Relaxed surfaces of ScTiO3 (R-3)

Miller indices refer to the conventional cell with roughly a = 5.3 Å, c = 13.9 Å. A slab's termination, or an adsorbate's site, needn't be the most stable one. Unless it was free, the lattice is the bulk crystal's, which may come from another functional.

A (01-12) slab (18 O, 6 Sc and 6 Ti atoms, net moment 2 μB), relaxed in r2SCAN:
30
Lattice="5.2374 0 0 0 5.5635 0 0 0 24.8984" pbc="T T F"
O 1.872 0.704 7.438
O 0.898 3.439 7.57
Sc 2.598 4.444 7.852
Ti 0.363 1.665 8.051
O 4.338 0.152 8.52
O 3.709 2.82 8.61
Ti 2.66 1.313 9.259
Sc 0.025 4.126 9.435
O 1.933 4.953 9.762
O 0.883 2.162 9.882
O 3.389 1.183 11.241
O 4.412 4.012 11.311
Sc 5.223 1.998 11.692
Ti 2.649 4.878 11.705
O 1.596 3.331 12.443
O 1.023 0.401 12.455
Sc 2.633 1.734 13.207
Ti 5.207 4.417 13.193
O 3.444 5.283 13.588
O 4.467 2.548 13.657
O 1.735 1.57 15.016
O 0.686 4.342 15.136
Sc 2.594 5.169 15.463
Ti 5.196 2.418 15.64
O 4.148 0.912 16.288
O 3.518 3.579 16.378
Ti 2.256 2.066 16.847
Sc 0.021 4.851 17.046
O 1.721 0.292 17.329
O 0.747 3.028 17.461

A (0001) slab (18 O, 6 Sc and 6 Ti atoms, net moment 6 μB), relaxed in r2SCAN:
30
Lattice="5.2374 0 0 -2.6187 4.5357 0 0 0 28.477" pbc="T T F"
Ti 0 0 7.926
O 3.481 0.076 8.414
O 0.944 1.483 8.414
O 3.431 2.977 8.414
Sc 0 3.024 9.344
Sc 2.619 1.512 9.743
O -0.803 1.619 10.785
O 1.618 3.031 10.785
O -0.816 4.421 10.785
Ti 0 0 11.696
Ti 0 3.024 12.137
O 0.75 1.4 13.051
O -1.781 3.186 13.051
O 1.031 4.485 13.051
Sc 2.619 1.512 13.91
Sc 0 0 14.567
O 1.869 0.112 15.426
O 4.206 1.562 15.426
O 1.781 2.862 15.426
Ti 0 3.024 16.34
Ti 2.619 1.512 16.781
O 0.816 1.626 17.692
O -1.618 3.016 17.692
O 0.803 4.429 17.692
Sc 0 0 18.734
Sc 0 3.024 19.133
O 1.675 0.029 20.063
O 4.375 1.436 20.063
O 1.806 3.071 20.063
Ti 2.619 1.512 20.551

A (2-1-13) slab (30 O, 10 Sc and 10 Ti atoms, net moment 7 μB), relaxed in r2SCAN:
50
Lattice="5.5635 0 0 2.4652 8.73 0 0 0 26.0206" pbc="T T F"
Sc 4.732 6.173 7.722
O 6.611 5.779 8.191
O 5.21 0.326 8.329
O 5.978 2.905 8.424
O 2.819 2.336 8.472
Ti 1.397 1.041 8.555
O 3.636 4.907 8.633
O 4.796 7.971 8.641
Ti 1.826 4.092 8.737
Sc 6.838 7.57 9.373
Sc 4.484 1.976 9.49
O 0.99 1.185 10.462
O 1.893 4.283 10.614
Ti 3.809 5.116 10.643
O 2.742 6.888 10.613
O 3.758 0.364 10.76
Ti 4.377 8.176 10.816
O 5.405 6.433 10.856
O 4.644 3.397 11.035
Sc 1.01 2.771 11.736
Sc 6.94 5.881 12.058
O 3.354 5.285 12.717
Ti 3.814 0.474 12.824
O 2.676 2.297 12.866
O 4.415 8.384 12.862
O 5.353 1.72 13.154
Ti 4.215 3.543 13.196
O 6.079 4.363 13.158
O 7.139 7.462 13.303
Sc 3.554 6.866 13.962
Sc 1.455 1.246 14.285
O 3.385 0.62 14.986
Ti 6.117 4.571 15.205
O 5.088 6.314 15.164
O 4.27 3.653 15.26
O 2.188 5.859 15.407
Ti 6.685 7.631 15.377
O 3.037 8.464 15.407
O 1.475 2.831 15.559
Sc 3.544 2.041 16.53
Sc 3.656 5.177 16.648
Ti 3.104 8.655 17.283
O 5.698 4.776 17.38
O 6.858 7.84 17.387
O 5.209 1.681 17.548
Ti 1.068 2.976 17.466
O 2.051 1.112 17.596
O 2.818 3.691 17.692
O 3.883 6.968 17.83
Sc 5.762 6.574 18.298

A (11-23) slab (30 O, 10 Sc and 10 Ti atoms, net moment 10 μB), relaxed in r2SCAN:
50
Lattice="5.5635 0 0 2.4652 8.73 0 0 0 26.1087" pbc="T T F"
Ti 6.674 6.08 7.892
O 4.904 6.48 8.156
O 3.143 0.838 8.378
Sc 2.117 2.566 8.436
O 3.973 3.519 8.434
O 0.477 1.364 8.576
O 2.212 7.319 8.621
Sc 4.085 8.312 8.679
O 6.745 4.421 8.773
Ti 4.78 4.817 9.459
Ti 4.502 1.83 9.559
O 2.533 2.427 10.465
O 3.283 5.501 10.665
Sc 7.559 7.298 10.686
O 4.01 8.174 10.681
O 5.282 3.313 10.84
O 5.985 5.985 10.885
Sc 1.695 4.233 10.969
O 4.316 0.426 11.071
Ti 2.44 0.9 11.785
Ti 4.414 6.597 12.013
O 2.523 7.121 12.769
O 0.858 1.482 12.901
Sc 5.099 3.242 12.865
O 1.531 4.164 13
O 5.299 8.047 13.109
Sc 4.829 0.239 13.243
O 3.507 1.998 13.208
O 4.306 5.09 13.34
Ti 2.416 5.613 14.096
Ti 1.924 2.581 14.324
O 5.612 3.055 15.038
Sc 5.135 7.977 15.139
O 6.408 6.225 15.224
O 4.646 0.168 15.268
O 2.82 4.036 15.428
Sc 4.834 4.912 15.422
O 3.546 6.709 15.443
O 1.832 1.054 15.644
Ti 5.426 1.65 16.55
Ti 7.613 7.393 16.65
O 5.648 7.789 17.336
Sc 2.745 3.898 17.43
O 3.888 2.116 17.533
O 4.618 4.892 17.488
Sc 2.247 0.915 17.673
O 1.221 2.642 17.73
O 2.857 8.692 17.675
O 1.926 5.731 17.952
Ti 5.72 6.13 18.217
